Relaxed surfaces of Al12Si (Im-3)

Miller indices refer to the conventional cell with roughly a = 7.6 Å. A slab's termination, or an adsorbate's site, needn't be the most stable one. Unless it was free, the lattice is the bulk crystal's, which may come from another functional.

A (310) slab (48 Al and 4 Si atoms), relaxed in r2SCAN:
52
Lattice="7.5525 0 0 -3.7763 11.9416 0 0 0 22.2895" pbc="T T F"
Al 0.004 0.344 7.113
Al -1.421 8.216 7.171
Al 1.417 8.215 7.173
Al 3.769 4.082 7.318
Al 2.403 1.645 7.431
Al 5.144 1.641 7.425
Si 3.78 9.595 7.533
Al -1.421 5.49 7.74
Al 1.417 5.493 7.747
Al 0.002 3.055 7.856
Al -1.434 10.906 7.942
Al 1.435 10.899 7.949
Al 3.773 6.946 8.088
Al -0.001 7.421 9.405
Al 2.323 3.43 9.541
Al 5.229 3.425 9.531
Al 3.776 11.276 9.661
Al -2.357 8.814 9.779
Al 2.358 8.813 9.775
Si -0.011 4.786 10.004
Al 2.35 0.718 10.129
Al 5.197 0.72 10.126
Al -0.008 10.179 10.251
Al 2.352 6.127 10.391
Al 5.195 6.133 10.383
Al -0.005 2.127 10.532
Al 3.781 2.65 11.757
Al -2.352 10.591 11.899
Al 2.358 10.585 11.907
Al 0.008 6.54 12.038
Al 1.426 4.058 12.161
Al 6.132 4.057 12.164
Si 0.011 11.933 12.286
Al -2.358 7.905 12.514
Al 2.357 7.904 12.51
Al 3.776 5.443 12.628
Al 1.453 1.346 12.748
Al 6.099 1.351 12.759
Al 0.001 9.297 12.884
Al 3.78 9.772 14.202
Al -1.435 5.819 14.341
Al 1.434 5.813 14.347
Al 3.774 1.722 14.434
Al -1.417 11.225 14.542
Al 1.421 11.228 14.549
Si 3.772 7.123 14.757
Al 1.373 3.132 14.859
Al 6.185 3.135 14.865
Al 0.008 0.695 14.972
Al -1.417 8.503 15.117
Al 1.421 8.503 15.119
Al 3.772 4.433 15.177

A (310) slab with Cl added as an adsorbate (48 Al, 1 Cl and 4 Si atoms), relaxed in r2SCAN with the first 26 atoms held:
53
Lattice="7.5525 0 0 -3.7763 11.9416 0 0 0 22.2895" pbc="T T F"
Al 0.004 0.344 5.863
Al -1.421 8.216 5.921
Al 1.417 8.215 5.923
Al 3.769 4.082 6.068
Al 2.403 1.645 6.181
Al 5.144 1.641 6.175
Si 3.78 9.595 6.283
Al -1.421 5.49 6.49
Al 1.417 5.493 6.497
Al 0.002 3.055 6.606
Al -1.434 10.906 6.692
Al 1.435 10.899 6.699
Al 3.773 6.946 6.838
Al -0.001 7.421 8.155
Al 2.323 3.43 8.291
Al 5.229 3.425 8.281
Al 3.776 11.276 8.411
Al -2.357 8.814 8.529
Al 2.358 8.813 8.525
Si -0.011 4.786 8.754
Al 2.35 0.718 8.879
Al 5.197 0.72 8.876
Al -0.008 10.179 9.001
Al 2.352 6.127 9.141
Al 5.195 6.133 9.133
Al -0.005 2.127 9.282
Al 3.791 2.649 10.514
Al -2.343 10.575 10.686
Al 2.372 10.591 10.673
Al 0.018 6.552 10.805
Al 1.427 4.066 10.925
Al 6.139 4.07 10.91
Si 3.791 0.001 11.072
Al -2.344 7.876 11.287
Al 2.378 7.893 11.287
Al 3.79 5.422 11.431
Al 1.465 1.336 11.505
Al 6.126 1.349 11.51
Al 0.013 9.296 11.636
Al 3.802 9.769 12.971
Al -1.412 5.808 13.125
Al 1.498 5.815 13.132
Al 3.806 1.758 13.229
Al -1.386 11.229 13.317
Al 1.443 11.241 13.324
Si 3.837 7.136 13.52
Al 1.416 3.131 13.583
Al 6.212 3.144 13.57
Al 0.03 0.706 13.723
Al -1.39 8.482 13.894
Al 1.444 8.51 13.888
Al 3.825 4.425 14.254
Cl 3.823 4.555 16.39

A (310) slab with Cl added as an adsorbate (48 Al, 1 Cl and 4 Si atoms), relaxed in r2SCAN with the first 26 atoms held:
53
Lattice="7.5525 0 0 -3.7763 11.9416 0 0 0 22.2895" pbc="T T F"
Al 0.004 0.344 5.863
Al -1.421 8.216 5.921
Al 1.417 8.215 5.923
Al 3.769 4.082 6.068
Al 2.403 1.645 6.181
Al 5.144 1.641 6.175
Si 3.78 9.595 6.283
Al -1.421 5.49 6.49
Al 1.417 5.493 6.497
Al 0.002 3.055 6.606
Al -1.434 10.906 6.692
Al 1.435 10.899 6.699
Al 3.773 6.946 6.838
Al -0.001 7.421 8.155
Al 2.323 3.43 8.291
Al 5.229 3.425 8.281
Al 3.776 11.276 8.411
Al -2.357 8.814 8.529
Al 2.358 8.813 8.525
Si -0.011 4.786 8.754
Al 2.35 0.718 8.879
Al 5.197 0.72 8.876
Al -0.008 10.179 9.001
Al 2.352 6.127 9.141
Al 5.195 6.133 9.133
Al -0.005 2.127 9.282
Al 3.77 2.664 10.523
Al 2.311 10.639 10.645
Al -2.38 10.645 10.67
Al 6.142 3.999 10.836
Al -0.05 6.58 10.768
Si -0.059 11.911 11.015
Al 1.426 4.207 11.086
Al -2.465 7.891 11.309
Al 2.33 7.933 11.288
Al 3.854 5.425 11.392
Al 6.131 1.342 11.541
Al 1.44 1.474 11.577
Al -0.082 9.263 11.607
Al 3.721 9.825 12.919
Al 3.797 1.754 13.111
Al -0.535 5.133 13.118
Al -1.407 11.244 13.286
Al 1.383 11.289 13.29
Al 2.075 5.99 13.397
Si 4.834 6.327 13.607
Al 0.082 0.623 13.746
Al 1.362 3.252 13.754
Al 1.277 8.57 13.829
Al -1.477 8.534 13.856
Al 6.205 2.758 14.111
Al 3.869 4.125 14.404
Cl 5.084 3.489 16.248
